Relaxed surfaces of NdNi6Ge4 (P-6m2)

Miller indices refer to the conventional cell with roughly a = 6.8 Å, c = 3.8 Å. A slab's termination, or an adsorbate's site, needn't be the most stable one. Unless it was free, the lattice is the bulk crystal's, which may come from another functional.

A (20-21) slab (20 Ge, 5 Nd and 30 Ni atoms), relaxed in r2SCAN with the first 17 atoms held:
55
Lattice="6.764 0 0 3.382 9.6231 0 0 0 26.2391" pbc="T T F"
Ge 4.787 8.267 11.114
Ge 8.741 8.267 11.114
Ge 6.764 3.153 11.508
Ni 3.382 2.457 12.416
Ge 3.382 4.869 12.407
Ni 3.382 9.353 12.834
Ni 4.659 6.832 12.984
Ni 8.868 6.832 12.984
Nd 6.764 9.086 13.182
Ge 1.405 1.672 13.438
Ge 5.359 1.672 13.438
Ni 5.453 4.141 13.356
Ni 8.075 4.141 13.356
Ge 6.764 6.182 13.832
Ni 3.382 5.485 14.74
Ge 3.382 7.897 14.731
Ni 6.764 2.759 15.158
Ge 6.764 8.563 7.805
Ni 6.764 6.278 8.059
Nd 6.764 3.02 8.432
Ni 3.382 3.297 8.423
Ni 2.133 0.814 8.496
Ni 4.631 0.814 8.496
Ge 2.071 5.311 8.635
Ge 4.693 5.311 8.635
Ni 4.757 7.764 8.83
Ni 8.771 7.764 8.83
Ge 6.764 0.08 8.91
Ge 3.382 1.855 10.165
Ni 6.764 9.055 10.197
Ni 3.382 6.324 10.529
Ni 2.089 3.87 10.636
Ni 4.675 3.87 10.636
Nd 6.764 6.032 10.807
Ni 1.28 1.106 11.01
Ni 5.484 1.106 11.01
Ni 1.265 0.224 15.279
Ni 5.499 0.224 15.279
Nd 3.382 2.491 15.504
Ni 5.422 7.169 15.62
Ni 8.106 7.169 15.62
Ge 5.344 4.708 15.812
Ge 8.184 4.708 15.812
Ge 6.764 9.133 16.098
Ge 6.764 1.3 17.108
Ni 3.382 8.524 17.103
Ni 6.764 5.871 17.342
Ni 1.362 3.133 17.545
Ni 5.402 3.133 17.545
Ni 2.094 0.531 17.779
Ni 4.67 0.531 17.779
Nd 3.382 5.476 17.98
Ge 5.4 7.757 18.05
Ge 8.128 7.757 18.05
Ge 3.382 2.394 18.52

A (10-11) slab (16 Ge, 4 Nd and 24 Ni atoms), relaxed in r2SCAN with the first 16 atoms held:
44
Lattice="6.764 0 0 3.382 6.9919 0 0 0 28.1998" pbc="T T F"
Ge 4.787 6.167 12.174
Ge 8.741 6.167 12.174
Ge 3.382 2.533 12.264
Ni 1.311 1.531 12.917
Ni 5.453 1.531 12.917
Ni 2.105 4.193 13.46
Ni 4.659 4.193 13.46
Ge 6.764 3.298 14.043
Ni 3.382 6.62 14.156
Nd 6.764 6.253 14.396
Ni 3.382 2.339 14.668
Ge 1.405 1.259 15.372
Ge 5.359 1.259 15.372
Ge 3.382 4.617 15.462
Ni 5.453 3.615 16.115
Ni 8.075 3.615 16.115
Nd 6.764 1.993 8.083
Ni 3.382 2.611 8.151
Ni 6.764 5.277 8.604
Ge 4.736 4.274 8.851
Ge 8.792 4.274 8.851
Ge 3.382 0.506 8.957
Ni 4.742 6.5 9.82
Ni 8.786 6.5 9.82
Ni 2.073 2.153 10.243
Ni 4.691 2.153 10.243
Ge 6.764 1.203 10.872
Ni 3.382 4.536 10.965
Nd 6.764 4.159 11.157
Ni 3.382 0.285 11.451
Ni 4.659 6.271 16.609
Ni 8.869 6.271 16.609
Ge 6.764 5.307 17.171
Ni 6.764 1.751 17.388
Nd 3.382 1.387 17.6
Ni 3.382 4.409 17.84
Ge 3.382 6.608 18.666
Ge 5.322 3.353 18.753
Ge 8.206 3.353 18.753
Ni 5.478 5.67 19.079
Ni 8.05 5.67 19.079
Ni 1.409 1.166 19.558
Ni 5.355 1.166 19.558
Ge 3.382 0.211 20.328

A (10-10) slab (8 Ge, 2 Nd and 12 Ni atoms), relaxed in r2SCAN with the first 9 atoms held:
22
Lattice="3.8174 0 0 0 6.764 0 0 0 25.947" pbc="T T F"
Ge 0 0 10.854
Ge 1.909 3.382 11.185
Ni 0 2.071 12.05
Ni 0 4.693 12.05
Ni 1.909 0 12.329
Ge 1.909 1.977 13.618
Ge 1.909 4.787 13.618
Ni 0 3.382 14.321
Nd 0 0 14.759
Ge 1.909 1.231 7.724
Ge 1.909 5.533 7.724
Ni 0 0 8.597
Nd 0 3.382 8.725
Ni 1.909 1.277 10.113
Ni 1.909 5.487 10.113
Ni 1.909 2.068 15.959
Ni 1.909 4.696 15.959
Ge 0 3.382 16.663
Ge 1.909 0 17.396
Ni 0 1.284 17.539
Ni 0 5.48 17.539
Ni 1.909 3.382 18.009

A (0001) slab (12 Ge, 3 Nd and 18 Ni atoms), relaxed in r2SCAN with the first 11 atoms held:
33
Lattice="6.764 0 0 -3.382 5.8578 0 0 0 25.0636" pbc="T T F"
Nd 0 0 11.577
Ni 3.382 0.439 11.577
Ni 2.071 2.71 11.577
Ni 4.693 2.71 11.577
Ge 0 3.905 11.577
Ge 1.977 1.142 13.486
Ge 4.787 1.142 13.486
Ni 0 2.43 13.486
Ge 3.382 3.575 13.486
Ni -1.277 4.643 13.486
Ni 1.277 4.643 13.486
Ge 0 3.905 7.631
Nd 0 0 7.66
Ni 3.382 0.459 8.004
Ni 2.089 2.699 8.004
Ni 4.675 2.699 8.004
Ni 0 2.428 9.626
Ni -1.279 4.644 9.626
Ni 1.279 4.644 9.626
Ge 1.94 1.12 9.71
Ge 4.824 1.12 9.71
Ge 3.382 3.617 9.71
Ge 0 3.905 15.329
Ni 3.382 0.454 15.386
Ni 2.084 2.702 15.386
Ni 4.68 2.702 15.386
Nd 0 0 15.502
Ni 0 2.386 17.073
Ni -1.315 4.665 17.073
Ni 1.315 4.665 17.073
Ge 2.032 1.173 17.398
Ge 4.732 1.173 17.398
Ge 3.382 3.511 17.398

A (30-31) slab (24 Ge, 6 Nd and 36 Ni atoms), relaxed in r2SCAN with the first 26 atoms held:
66
Lattice="6.764 0 0 3.382 12.8634 0 0 0 25.7658" pbc="T T F"
Ni 5.453 8.762 10.953
Ni 8.075 8.762 10.953
Ge 6.764 10.856 11.052
Ni 6.764 4.329 11.237
Ge 5.359 6.349 11.48
Ge 8.169 6.349 11.48
Nd 3.382 4.13 11.627
Ge 3.382 12.705 11.627
Ni 1.277 1.877 11.84
Ni 5.486 1.877 11.84
Ni 3.382 10.334 12.071
Ni 5.453 12.161 12.692
Ni 8.075 12.161 12.692
Ge 3.382 1.391 12.791
Ni 6.764 7.728 12.975
Ge 5.359 9.748 13.218
Ge 8.169 9.748 13.218
Ge 6.764 3.241 13.366
Nd 3.382 7.528 13.366
Ni 5.486 5.276 13.578
Ni 8.041 5.276 13.578
Ni 6.764 0.87 13.81
Ni 2.071 2.696 14.43
Ni 4.693 2.696 14.43
Ge 3.382 4.789 14.529
Ni 6.764 11.127 14.714
Nd 6.764 10.167 8.048
Ni 3.382 10.262 8.02
Ge 4.613 12.338 7.975
Ge 8.915 12.338 7.975
Ge 3.382 6.017 8.156
Ni 2.132 7.977 8.515
Ni 4.631 7.978 8.514
Ni 3.382 3.835 8.871
Ge 6.763 7.361 9.054
Ni 5.391 5.435 9.325
Ni 8.137 5.435 9.325
Ni 6.764 0.935 9.559
Ge 1.314 3.009 9.635
Ge 5.449 3.009 9.636
Nd 3.382 0.766 9.752
Ge 3.382 9.273 10.009
Ni 4.669 11.342 10.127
Ni 8.859 11.342 10.126
Ni 3.382 6.908 10.424
Ge 1.953 0.302 14.98
Ge 4.811 0.302 14.98
Ge 6.764 6.631 15.081
Nd 3.382 10.873 15.138
Ni 5.45 8.624 15.297
Ni 8.077 8.624 15.298
Ni 6.764 4.277 15.601
Ni 2.051 6.039 16.045
Ni 4.712 6.039 16.046
Ni 3.382 1.657 16.339
Ge 3.382 7.933 16.513
Ge 2.039 3.712 16.694
Ge 4.725 3.712 16.694
Ge 6.764 10.094 16.868
Nd 6.763 1.476 16.978
Ni 5.463 12.056 17.019
Ni 8.064 12.055 17.019
Ni 6.76 7.746 17.139
Ni 4.63 9.626 17.479
Ni 8.898 9.626 17.479
Ge 3.382 11.495 18.095
